Relaxed crystal structures

PdGa3 (P42/mnm), relaxed in r2SCAN:
{"group": "P4_2/mnm", "cell": {"a": 6.643, "c": 6.782}, "sites": [["Pd", "4f", 0.1829, 0.1829, 0], ["Ga", "4c", 0, 0.5, 0], ["Ga", "8j", 0.3578, 0.3578, 0.2751]]}

MgCuGa2 (P42/mnm), relaxed in r2SCAN:
{"group": "P4_2/mnm", "cell": {"a": 6.761, "c": 6.035}, "sites": [["Cu", "4f", 0.1409, 0.1409, 0], ["Mg", "4c", 0, 0.5, 0], ["Ga", "8j", 0.3558, 0.3558, 0.2313]]}

LiMgGa2 (P42/mnm), relaxed in r2SCAN:
{"group": "P4_2/mnm", "cell": {"a": 6.821, "c": 6.243}, "sites": [["Li", "4f", 0.1285, 0.1285, 0], ["Mg", "4c", 0, 0.5, 0], ["Ga", "8j", 0.3588, 0.3588, 0.2104]]}

MgGa (P42/mnm), relaxed in r2SCAN:
{"group": "P4_2/mnm", "cell": {"a": 6.691, "c": 7.751}, "sites": [["Ga", "4f", 0.1377, 0.1377, 0], ["Ga", "4c", 0, 0.5, 0], ["Mg", "8j", 0.2953, 0.2953, 0.288]]}

LiGa3 (P42/mnm), relaxed in r2SCAN:
{"group": "P4_2/mnm", "cell": {"a": 6.706, "c": 6.209}, "sites": [["Li", "4f", 0.1346, 0.1346, 0], ["Ga", "4c", 0, 0.5, 0], ["Ga", "8j", 0.3553, 0.3553, 0.2203]]}

LiGa3 (P42/mnm), relaxed in PBEsol:
{"group": "P4_2/mnm", "cell": {"a": 6.664, "c": 6.177}, "sites": [["Li", "4f", 0.1344, 0.1344, 0], ["Ga", "4c", 0, 0.5, 0], ["Ga", "8j", 0.3529, 0.3529, 0.2243]]}

NiZnGa2 (P42/mnm), relaxed in r2SCAN:
{"group": "P4_2/mnm", "cell": {"a": 6.259, "c": 6.17}, "sites": [["Ni", "4f", 0.1484, 0.1484, 0], ["Zn", "4c", 0, 0.5, 0], ["Ga", "8j", 0.3436, 0.3436, 0.2552]]}

Ga3Al (P42/mnm), relaxed in r2SCAN:
{"group": "P4_2/mnm", "cell": {"a": 7.178, "c": 6.358}, "sites": [["Al", "4f", 0.1979, 0.1979, 0], ["Ga", "4c", 0, 0.5, 0], ["Ga", "8j", 0.37, 0.37, 0.2898]]}

ZnGa3 (P42/mnm), relaxed in r2SCAN:
{"group": "P4_2/mnm", "cell": {"a": 7.491, "c": 5.458}, "sites": [["Zn", "4f", 0.1819, 0.1819, 0], ["Ga", "4c", 0, 0.5, 0], ["Ga", "8j", 0.3763, 0.3763, 0.2581]]}

ZnInGa2 (P42/mnm), relaxed in r2SCAN:
{"group": "P4_2/mnm", "cell": {"a": 7.298, "c": 6.449}, "sites": [["Zn", "4f", 0.2062, 0.2062, 0], ["In", "4c", 0, 0.5, 0], ["Ga", "8j", 0.3753, 0.3753, 0.2913]]}

CdZnGa2 (P42/mnm), relaxed in r2SCAN:
{"group": "P4_2/mnm", "cell": {"a": 7.322, "c": 6.049}, "sites": [["Zn", "4f", 0.1919, 0.1919, 0], ["Cd", "4c", 0, 0.5, 0], ["Ga", "8j", 0.3741, 0.3741, 0.2752]]}
